Relaxed surfaces of Ti3Nb2Zn2N4 (R-3m)

Miller indices refer to the conventional cell with roughly a = 3.0 Å, c = 49.1 Å. A slab's termination, or an adsorbate's site, needn't be the most stable one. Unless it was free, the lattice is the bulk crystal's, which may come from another functional.

A (0001) slab with O added as an adsorbate (12 N, 6 Nb, 1 O, 9 Ti and 6 Zn atoms), relaxed in RPBE with the first 27 atoms held:
34
Lattice="0 5.2429 0 -4.5405 2.6214 0 0 0 29.3219" pbc="T T F"
Zn 0 0 6.198
Zn -1.513 2.621 6.198
Zn -3.027 5.243 6.198
Nb -1.513 0.874 8.434
Nb -3.027 3.495 8.434
Nb 0 3.495 8.434
N -3.027 1.748 9.716
N 0 1.748 9.716
N -1.513 4.369 9.716
Ti 0 0 10.93
Ti -1.513 2.621 10.93
Ti -3.027 5.243 10.93
N -1.513 0.874 12.159
N -3.027 3.495 12.159
N 0 3.495 12.159
Ti -3.027 1.748 13.411
Ti 0 1.748 13.411
Ti -1.513 4.369 13.411
N 0 0 14.663
N -1.513 2.621 14.663
N -3.027 5.243 14.663
Ti -1.513 0.874 15.892
Ti -3.027 3.495 15.892
Ti 0 3.495 15.892
N -3.027 1.748 17.106
N 0 1.748 17.106
N -1.513 4.369 17.106
Nb 0 0 18.448
Nb -1.514 2.621 18.396
Nb -3.027 5.243 18.396
Zn -1.7 0.981 20.627
Zn -0.001 3.284 20.629
Zn -2.845 3.602 20.629
O -0.003 0.002 20.96

A (0001) slab (12 N, 6 Nb, 9 Ti and 6 Zn atoms), relaxed in RPBE with the first 27 atoms held:
33
Lattice="0 5.2429 0 -4.5405 2.6214 0 0 0 29.3219" pbc="T T F"
Zn 0 0 6.198
Zn -1.513 2.621 6.198
Zn -3.027 5.243 6.198
Nb -1.513 0.874 8.434
Nb -3.027 3.495 8.434
Nb 0 3.495 8.434
N -3.027 1.748 9.716
N 0 1.748 9.716
N -1.513 4.369 9.716
Ti 0 0 10.93
Ti -1.513 2.621 10.93
Ti -3.027 5.243 10.93
N -1.513 0.874 12.159
N -3.027 3.495 12.159
N 0 3.495 12.159
Ti -3.027 1.748 13.411
Ti 0 1.748 13.411
Ti -1.513 4.369 13.411
N 0 0 14.663
N -1.513 2.621 14.663
N -3.027 5.243 14.663
Ti -1.513 0.874 15.892
Ti -3.027 3.495 15.892
Ti 0 3.495 15.892
N -3.027 1.748 17.106
N 0 1.748 17.106
N -1.513 4.369 17.106
Nb 0 0 18.39
Nb -1.514 2.622 18.389
Nb -3.027 5.243 18.389
Zn -1.517 0.876 20.622
Zn -3.027 3.497 20.623
Zn -0.002 3.494 20.623

A (0001) slab with CO added as an adsorbate (1 C, 12 N, 6 Nb, 1 O, 9 Ti and 6 Zn atoms), relaxed in RPBE with the first 27 atoms held:
35
Lattice="0 5.2429 0 -4.5405 2.6214 0 0 0 29.3219" pbc="T T F"
Zn 0 0 6.198
Zn -1.513 2.621 6.198
Zn -3.027 5.243 6.198
Nb -1.513 0.874 8.434
Nb -3.027 3.495 8.434
Nb 0 3.495 8.434
N -3.027 1.748 9.716
N 0 1.748 9.716
N -1.513 4.369 9.716
Ti 0 0 10.93
Ti -1.513 2.621 10.93
Ti -3.027 5.243 10.93
N -1.513 0.874 12.159
N -3.027 3.495 12.159
N 0 3.495 12.159
Ti -3.027 1.748 13.411
Ti 0 1.748 13.411
Ti -1.513 4.369 13.411
N 0 0 14.663
N -1.513 2.621 14.663
N -3.027 5.243 14.663
Ti -1.513 0.874 15.892
Ti -3.027 3.495 15.892
Ti 0 3.495 15.892
N -3.027 1.748 17.106
N 0 1.748 17.106
N -1.513 4.369 17.106
Nb -4.525 2.631 18.403
Nb -1.529 2.631 18.404
Nb -3.027 5.225 18.404
Zn -1.511 0.873 20.594
Zn -4.539 6.119 20.594
Zn -3.025 3.496 20.671
C -3.022 3.496 22.691
O -3.022 3.495 23.845

A (0001) slab with CO added as an adsorbate (1 C, 12 N, 6 Nb, 1 O, 9 Ti and 6 Zn atoms), relaxed in RPBE with the first 27 atoms held:
35
Lattice="0 5.2429 0 -4.5405 2.6214 0 0 0 29.3219" pbc="T T F"
Zn 0 0 6.198
Zn -1.513 2.621 6.198
Zn -3.027 5.243 6.198
Nb -1.513 0.874 8.434
Nb -3.027 3.495 8.434
Nb 0 3.495 8.434
N -3.027 1.748 9.716
N 0 1.748 9.716
N -1.513 4.369 9.716
Ti 0 0 10.93
Ti -1.513 2.621 10.93
Ti -3.027 5.243 10.93
N -1.513 0.874 12.159
N -3.027 3.495 12.159
N 0 3.495 12.159
Ti -3.027 1.748 13.411
Ti 0 1.748 13.411
Ti -1.513 4.369 13.411
N 0 0 14.663
N -1.513 2.621 14.663
N -3.027 5.243 14.663
Ti -1.513 0.874 15.892
Ti -3.027 3.495 15.892
Ti 0 3.495 15.892
N -3.027 1.748 17.106
N 0 1.748 17.106
N -1.513 4.369 17.106
Nb -4.529 2.615 18.407
Nb -1.525 2.615 18.407
Nb -3.027 5.256 18.407
Zn -1.555 0.898 20.653
Zn -3.027 3.448 20.653
Zn -4.499 6.14 20.653
C -3.027 1.748 22.314
O -3.027 1.748 23.488
